Relaxed structures: P-3m1 Ti2O(01-11) on P6/mmm NdGa2(10-11)

6 cells of Ti2O(01-11) on 4 of NdGa2(10-11), with [2-1-10] along [1-210]; the film is strained by +3.6% and −4.3% in the plane and +0.1% along its normal. The learned potential PET-MAD placed the film on the substrate, for up to three pairs of terminations. DFT then relaxed up to 6 Å on each side of the interface, with the rest of the substrate held and the rest of the film rigid, and the same atoms of each slab alone.

The interface (40 Ga, 20 Nd, 36 O and 72 Ti atoms), relaxed in r2SCAN+rVV10:
168
Lattice="-8.464 0 0 0 -11.2889 0 0 0 40.32" pbc="T T F"
Ga -6.354 -7.45 7.316
Ga -2.123 -7.45 7.316
Ga -4.239 -1.806 7.316
Ga -0.006 -1.806 7.316
Nd -4.237 -9.616 7.536
Nd -0.005 -9.616 7.536
Nd -6.353 -3.972 7.536
Nd -2.121 -3.972 7.536
Ga -4.238 -6.411 8.045
Ga -0.006 -6.411 8.045
Ga -6.354 -0.766 8.045
Ga -2.122 -0.766 8.045
Ga -6.354 -10.27 9.835
Ga -2.122 -10.27 9.835
Ga -4.237 -4.625 9.835
Ga -0.005 -4.625 9.835
Nd -6.342 -7.082 10.517
Nd -2.11 -7.082 10.517
Nd -8.458 -1.438 10.517
Nd -4.226 -1.438 10.517
Ga -4.237 -9.526 10.874
Ga -0.005 -9.526 10.874
Ga -6.354 -3.882 10.874
Ga -2.122 -3.882 10.874
Ga -4.232 -7.978 12.819
Ga 0 -7.978 12.819
Ga -6.348 -2.334 12.819
Ga -2.116 -2.334 12.819
Nd -6.348 -10.404 13.283
Nd -2.116 -10.404 13.283
Nd -4.232 -4.76 13.283
Nd 0 -4.76 13.283
Ga -6.348 -7.185 13.748
Ga -2.116 -7.185 13.748
Ga -4.232 -1.541 13.748
Ga 0 -1.541 13.748
Ga -4.212 -11.258 15.599
Ga -0.048 -11.242 15.586
Ga -6.302 -5.604 15.594
Ga -2.147 -5.616 15.602
Nd -4.227 -8.054 16.146
Nd -0.029 -8.035 16.118
Nd -6.327 -2.394 16.121
Nd -2.129 -2.408 16.142
Ga -8.46 -4.818 16.444
Ga -6.359 -10.464 16.453
Ga -2.141 -10.457 16.63
Ga -4.214 -4.805 16.642
Ga -6.356 -8.924 18.376
Ga -0.002 -3.277 18.361
Ga -2.216 -9.033 18.781
Nd -6.469 -5.663 18.783
Nd -1.928 -5.668 18.798
Ga -4.153 -3.402 18.824
Nd -8.376 -0.02 18.78
Nd -4.415 -0.025 18.789
Ga -8.447 -7.998 19.342
Ga -6.387 -2.343 19.347
Ga -4.337 -7.818 19.392
Ga -2.02 -2.19 19.389
Ti -8.204 -3.765 21.148
Ti -6.692 -9.411 21.156
O -8.162 -10.959 21.339
Ti -1.087 -9.438 21.35
O -6.731 -5.315 21.344
O -5.231 -10.957 21.393
O -1.203 -5.315 21.378
Ti -5.346 -3.794 21.369
Ti -3.856 -9.432 21.477
Ti -2.582 -3.79 21.46
Ti -5.306 -6.865 21.648
Ti -8.187 -6.778 21.605
Ti -1.126 -1.209 21.65
Ti -6.711 -1.136 21.613
O -2.516 -10.961 21.664
Ti -2.566 -6.965 21.652
O -3.928 -5.317 21.681
Ti -3.878 -1.335 21.657
Ti -8.133 -10.699 23.583
Ti -5.331 -10.705 23.601
Ti -6.77 -5.054 23.584
Ti -1.108 -5.06 23.596
Ti -2.493 -10.677 23.675
O -8.163 -6.645 23.694
O -5.355 -6.639 23.727
O -2.517 -6.639 23.717
Ti -3.944 -5.029 23.681
O -6.741 -0.999 23.698
O -3.921 -0.996 23.717
O -1.085 -0.995 23.727
Ti -6.756 -8.265 23.767
Ti -1.106 -8.247 23.823
Ti -8.147 -2.621 23.767
Ti -5.335 -2.601 23.833
Ti -3.933 -8.236 23.878
Ti -2.505 -2.595 23.874
Ti -8.16 -6.329 25.839
Ti -6.747 -0.685 25.84
O -6.752 -7.926 25.942
Ti -5.349 -6.327 25.856
Ti -2.515 -6.327 25.854
O -8.153 -2.282 25.942
Ti -3.926 -0.683 25.854
Ti -1.093 -0.683 25.855
O -3.93 -7.91 25.974
O -1.102 -7.919 25.957
O -5.339 -2.273 25.96
O -2.511 -2.267 25.973
Ti -8.158 -9.521 26.084
Ti -5.336 -9.521 26.084
Ti -2.515 -9.521 26.084
Ti -6.747 -3.877 26.084
Ti -3.926 -3.877 26.084
Ti -1.104 -3.877 26.084
Ti -6.748 -7.56 28.09
Ti -3.927 -7.56 28.09
Ti -1.106 -7.56 28.09
Ti -8.159 -1.916 28.09
Ti -5.338 -1.916 28.09
Ti -2.516 -1.916 28.09
O -8.159 -9.16 28.215
O -5.337 -9.16 28.215
O -2.516 -9.16 28.215
O -6.748 -3.515 28.215
O -3.927 -3.515 28.215
O -1.105 -3.515 28.215
Ti -6.746 -10.756 28.328
Ti -3.925 -10.756 28.328
Ti -1.103 -10.756 28.328
Ti -8.157 -5.112 28.328
Ti -5.335 -5.112 28.328
Ti -2.514 -5.112 28.328
Ti -8.161 -8.853 30.328
Ti -5.34 -8.853 30.328
Ti -2.519 -8.853 30.328
Ti -6.751 -3.209 30.328
Ti -3.929 -3.209 30.328
Ti -1.108 -3.209 30.328
O -6.747 -10.415 30.439
O -3.926 -10.415 30.439
O -1.105 -10.415 30.439
O -8.158 -4.771 30.439
O -5.337 -4.771 30.439
O -2.515 -4.771 30.439
Ti -6.744 -6.346 30.582
Ti -3.923 -6.346 30.582
Ti -1.102 -6.346 30.582
Ti -8.155 -0.701 30.582
Ti -5.334 -0.701 30.582
Ti -2.512 -0.701 30.582
Ti -6.746 -10.252 32.516
Ti -3.925 -10.252 32.516
Ti -1.103 -10.252 32.516
Ti -8.157 -4.607 32.516
Ti -5.335 -4.607 32.516
Ti -2.514 -4.607 32.516
Ti -8.151 -7.646 32.727
Ti -5.33 -7.646 32.727
Ti -2.508 -7.646 32.727
Ti -6.74 -2.002 32.727
Ti -3.919 -2.002 32.727
Ti -1.098 -2.002 32.727
O -6.741 -6.171 32.847
O -3.92 -6.171 32.847
O -1.099 -6.171 32.847
O -8.152 -0.527 32.847
O -5.331 -0.527 32.847
O -2.509 -0.527 32.847

The strained slab of P-3m1 Ti2O(01-11) alone (36 O and 72 Ti atoms), relaxed in r2SCAN+rVV10:
108
Lattice="-8.464 0 0 0 -11.2889 0 0 0 25.6" pbc="T T F"
O -8.178 -11.005 7.043
O -5.356 -11.005 7.043
O -2.535 -11.005 7.043
O -6.767 -5.36 7.043
O -3.946 -5.36 7.043
O -1.124 -5.36 7.043
Ti -6.767 -9.494 7.139
Ti -3.946 -9.494 7.14
Ti -1.124 -9.494 7.139
Ti -8.178 -3.85 7.139
Ti -5.356 -3.85 7.139
Ti -2.535 -3.85 7.14
Ti -8.178 -6.874 7.391
Ti -5.357 -6.874 7.391
Ti -2.535 -6.874 7.391
Ti -6.767 -1.23 7.391
Ti -3.946 -1.23 7.391
Ti -1.125 -1.23 7.391
Ti -8.178 -10.775 9.31
Ti -5.357 -10.775 9.31
Ti -2.535 -10.775 9.31
Ti -6.768 -5.131 9.31
Ti -3.946 -5.131 9.31
Ti -1.125 -5.131 9.31
O -8.178 -6.708 9.448
O -5.357 -6.708 9.448
O -2.535 -6.708 9.448
O -6.767 -1.064 9.448
O -3.946 -1.064 9.448
O -1.125 -1.064 9.448
Ti -6.767 -8.318 9.554
Ti -3.946 -8.318 9.554
Ti -1.125 -8.318 9.554
Ti -8.178 -2.674 9.554
Ti -5.357 -2.674 9.554
Ti -2.535 -2.674 9.554
Ti -8.178 -6.388 11.557
Ti -5.357 -6.388 11.557
Ti -2.536 -6.388 11.557
Ti -6.768 -0.744 11.557
Ti -3.946 -0.744 11.557
Ti -1.125 -0.744 11.557
O -6.767 -7.982 11.676
O -3.946 -7.983 11.676
O -1.125 -7.983 11.676
O -8.178 -2.338 11.676
O -5.357 -2.338 11.676
O -2.535 -2.338 11.676
Ti -8.178 -9.586 11.795
Ti -5.356 -9.586 11.795
Ti -2.535 -9.586 11.795
Ti -6.767 -3.941 11.795
Ti -3.946 -3.941 11.795
Ti -1.124 -3.941 11.795
Ti -6.768 -7.625 13.801
Ti -3.947 -7.625 13.801
Ti -1.126 -7.625 13.801
Ti -8.179 -1.981 13.801
Ti -5.358 -1.981 13.801
Ti -2.536 -1.981 13.801
O -8.179 -9.225 13.926
O -5.357 -9.225 13.926
O -2.536 -9.225 13.926
O -6.768 -3.58 13.926
O -3.947 -3.58 13.926
O -1.125 -3.58 13.926
Ti -6.766 -10.821 14.039
Ti -3.945 -10.821 14.039
Ti -1.123 -10.821 14.039
Ti -8.177 -5.177 14.039
Ti -5.355 -5.177 14.039
Ti -2.534 -5.177 14.039
Ti -8.181 -8.918 16.039
Ti -5.36 -8.918 16.039
Ti -2.539 -8.918 16.039
Ti -6.771 -3.274 16.039
Ti -3.949 -3.274 16.039
Ti -1.128 -3.274 16.039
O -6.767 -10.48 16.15
O -3.946 -10.48 16.15
O -1.124 -10.48 16.15
O -8.178 -4.836 16.15
O -5.356 -4.836 16.15
O -2.535 -4.836 16.15
Ti -6.764 -6.41 16.294
Ti -3.943 -6.41 16.294
Ti -1.121 -6.41 16.294
Ti -8.175 -0.766 16.294
Ti -5.354 -0.766 16.294
Ti -2.532 -0.766 16.294
Ti -6.766 -10.316 18.228
Ti -3.945 -10.316 18.228
Ti -1.123 -10.316 18.228
Ti -8.177 -4.672 18.228
Ti -5.355 -4.672 18.228
Ti -2.534 -4.672 18.228
Ti -8.171 -7.711 18.439
Ti -5.349 -7.711 18.439
Ti -2.528 -7.711 18.439
Ti -6.76 -2.067 18.439
Ti -3.939 -2.067 18.439
Ti -1.117 -2.067 18.439
O -6.761 -6.236 18.558
O -3.94 -6.236 18.558
O -1.119 -6.236 18.558
O -8.172 -0.592 18.558
O -5.351 -0.592 18.558
O -2.529 -0.592 18.558
